Relaxed structures: I4/mmm Ca4Sb2O(001) on P3221 SiO2(01-11)

3 cells of Ca4Sb2O(001) on 2 of SiO2(01-11), with [010] along [2-1-10]; the film is strained by +4.2% and −2.5% in the plane and −0.1% along its normal. The learned potential PET-MAD placed the film on the substrate, for up to three pairs of terminations. DFT then relaxed up to 6 Å on each side of the interface, with the rest of the substrate held and the rest of the film rigid, and the same atoms of each slab alone.

The interface (36 Ca, 81 O, 18 Sb and 36 Si atoms), relaxed in r2SCAN+rVV10:
171
Lattice="4.874 0 0 0 13.6808 0 0 0 56" pbc="T T F"
O 3.545 5.478 6.885
O 1.108 12.318 6.885
O 1.809 3.472 7.684
O 4.245 10.313 7.684
Si 2.731 4.816 8
Si 0.294 11.656 8
O 4.761 1.616 8.149
O 2.324 8.456 8.149
Si 1.31 2.265 8.57
Si 3.747 9.106 8.57
O 2.303 0.99 8.698
O 4.74 7.83 8.698
O 1.646 5.864 8.789
O 4.083 12.705 8.789
Si 3.807 0.562 8.855
Si 1.37 7.403 8.855
O 3.58 4.306 9.357
O 1.143 11.146 9.357
O 1.1 2.708 10.13
O 3.537 9.549 10.13
O 4.152 0.84 10.801
O 1.715 7.68 10.801
Si 3.594 4.703 10.889
Si 1.157 11.543 10.889
O 4.586 5.973 11.172
O 2.149 12.813 11.172
Si 0.173 2.236 11.323
Si 2.61 9.077 11.323
O 2.179 5.136 11.524
O 4.616 11.976 11.524
Si 1.16 6.329 11.743
Si 3.597 13.17 11.743
O 4.017 3.386 11.751
O 1.58 10.226 11.751
O 1.107 1.922 12.578
O 3.544 8.762 12.578
O 1.107 6.646 13.319
O 3.544 13.487 13.319
Si 1.132 2.183 14.174
Si 3.569 9.024 14.174
O 4.112 5.115 14.322
O 1.675 11.955 14.322
O 2.092 3.444 14.494
O 4.529 10.285 14.494
Si 0.173 6.402 14.609
Si 2.61 13.242 14.609
O 4.529 2.519 14.724
O 2.092 9.36 14.724
O 1.675 0.849 14.896
O 4.112 7.689 14.896
Si 3.569 3.78 15.045
Si 1.132 10.621 15.045
O 1.107 6.158 15.9
O 3.544 12.998 15.9
O 3.544 4.042 16.64
O 1.107 10.882 16.64
Si 1.132 6.419 17.495
Si 3.569 13.259 17.495
O 1.675 2.51 17.643
O 4.112 9.351 17.643
O 4.529 0.84 17.816
O 2.092 7.68 17.816
Si 2.61 3.797 17.931
Si 0.173 10.638 17.931
O 4.529 6.755 18.046
O 2.092 13.595 18.046
O 1.675 5.085 18.218
O 4.112 11.925 18.218
Si 1.132 1.176 18.366
Si 3.569 8.016 18.366
O 3.544 3.553 19.221
O 1.107 10.393 19.221
O 1.107 1.437 19.962
O 3.544 8.277 19.962
Si 3.573 3.848 20.81
O 1.653 6.808 20.85
Si 1.15 10.696 20.801
O 4.527 5.122 21.088
O 2.11 11.973 21.063
Si 2.591 8.066 21.233
O 4.173 13.611 21.224
Si 0.228 1.253 21.321
O 2.092 4.206 21.343
O 4.542 11.003 21.335
O 4.127 2.523 21.536
Si 1.131 5.483 21.611
O 1.71 9.383 21.554
Si 3.557 12.214 21.747
O 3.51 7.799 22.535
O 1.199 1.151 22.615
O 1.14 5.878 23.167
O 3.392 12.161 23.339
Si 3.594 8.001 24.122
Si 1.335 1.304 24.221
O 4.397 4.137 24.2
O 4.584 9.204 24.532
O 2.371 2.478 24.619
Si 0.405 5.473 24.551
O 4.113 6.638 24.836
O 2.163 8.287 24.824
O 1.576 10.881 24.843
Si 2.625 12.118 24.76
O 4.759 1.618 24.918
O 1.871 13.59 24.857
Si 3.82 3.002 25.201
Si 1.097 9.42 25.356
O 1.363 5.395 25.774
O 3.634 12.047 25.977
Ca 3.599 0.469 26.77
Ca 2.895 6.342 26.845
Sb 3.832 3.479 27.677
Sb 0.907 8.732 27.902
Ca 3.456 11.001 27.92
Sb 1.075 13.083 28.361
Ca 0.966 1.818 30.223
Ca 0.92 6.302 30.396
Ca 3.38 8.586 30.377
O 3.417 10.849 30.44
Ca 3.381 4.021 30.54
Ca 0.974 10.932 30.488
Ca 3.42 13.255 30.495
O 3.361 6.337 30.616
O 3.385 1.806 30.803
Sb 0.952 4.056 32.626
Sb 0.952 8.616 32.626
Sb 0.952 13.176 32.626
Ca 3.389 1.776 33.047
Ca 3.389 6.336 33.047
Ca 3.389 10.896 33.047
Ca 0.952 4.056 35.797
Ca 0.952 8.616 35.797
Ca 0.952 13.176 35.797
Sb 3.389 1.776 36.218
Sb 3.389 6.336 36.218
Sb 3.389 10.896 36.218
Ca 0.952 1.776 38.479
O 0.952 4.056 38.479
Ca 3.389 4.056 38.479
Ca 0.952 6.336 38.479
O 0.952 8.616 38.479
Ca 3.389 8.616 38.479
Ca 0.952 10.896 38.479
O 0.952 13.176 38.479
Ca 3.389 13.176 38.479
Sb 3.389 1.776 40.74
Sb 3.389 6.336 40.74
Sb 3.389 10.896 40.74
Ca 0.952 4.056 41.162
Ca 0.952 8.616 41.162
Ca 0.952 13.176 41.162
Ca 3.389 1.776 43.912
Ca 3.389 6.336 43.912
Ca 3.389 10.896 43.912
Sb 0.952 4.056 44.333
Sb 0.952 8.616 44.333
Sb 0.952 13.176 44.333
Ca 0.954 1.773 46.609
Ca 3.391 4.054 46.588
Ca 0.954 6.334 46.609
Ca 3.391 8.614 46.588
Ca 0.954 10.894 46.609
Ca 3.391 13.174 46.588
O 3.387 1.773 46.664
O 3.387 6.334 46.664
O 3.387 10.894 46.664
Sb 0.947 4.055 48.882
Sb 0.947 8.616 48.882
Sb 0.947 13.176 48.882
Ca 3.388 1.775 49.117
Ca 3.388 6.335 49.117
Ca 3.388 10.895 49.117

The strained slab of I4/mmm Ca4Sb2O(001) alone (36 Ca, 9 O and 18 Sb atoms), relaxed in r2SCAN+rVV10:
63
Lattice="4.874 0 0 0 13.6808 0 0 0 34.56" pbc="T T F"
Ca 3.406 1.768 6.639
Ca 3.404 6.331 6.637
Ca 3.404 10.889 6.64
Sb 0.966 4.05 6.873
Sb 0.964 8.611 6.874
Sb 0.965 13.17 6.874
Ca 0.969 1.77 9.149
O 3.406 1.768 9.09
Ca 0.969 6.33 9.147
O 3.406 6.329 9.087
Ca 0.968 10.89 9.148
O 3.405 10.889 9.09
Ca 3.406 4.049 9.171
Ca 3.406 8.608 9.169
Ca 3.405 13.169 9.17
Sb 0.969 4.051 11.431
Sb 0.969 8.611 11.431
Sb 0.969 13.171 11.431
Ca 3.406 1.771 11.853
Ca 3.406 6.331 11.853
Ca 3.406 10.891 11.853
Ca 0.969 4.051 14.603
Ca 0.969 8.611 14.603
Ca 0.969 13.171 14.603
Sb 3.406 1.771 15.024
Sb 3.406 6.331 15.024
Sb 3.406 10.891 15.024
Ca 0.969 1.771 17.285
O 0.969 4.051 17.285
Ca 3.406 4.051 17.285
Ca 0.969 6.331 17.285
O 0.969 8.611 17.285
Ca 3.406 8.611 17.285
Ca 0.969 10.891 17.285
O 0.969 13.171 17.285
Ca 3.406 13.171 17.285
Sb 3.406 1.771 19.546
Sb 3.406 6.331 19.546
Sb 3.406 10.891 19.546
Ca 0.969 4.051 19.967
Ca 0.969 8.611 19.967
Ca 0.969 13.171 19.967
Ca 3.406 1.771 22.718
Ca 3.406 6.331 22.718
Ca 3.406 10.891 22.718
Sb 0.969 4.051 23.139
Sb 0.969 8.611 23.139
Sb 0.969 13.171 23.139
Ca 0.972 1.769 25.415
Ca 3.408 4.049 25.394
Ca 0.972 6.329 25.415
Ca 3.408 8.609 25.394
Ca 0.972 10.889 25.415
Ca 3.408 13.17 25.394
O 3.405 1.769 25.47
O 3.405 6.329 25.47
O 3.405 10.889 25.47
Sb 0.965 4.051 27.688
Sb 0.965 8.611 27.688
Sb 0.965 13.171 27.688
Ca 3.405 1.77 27.923
Ca 3.405 6.33 27.923
Ca 3.405 10.89 27.923
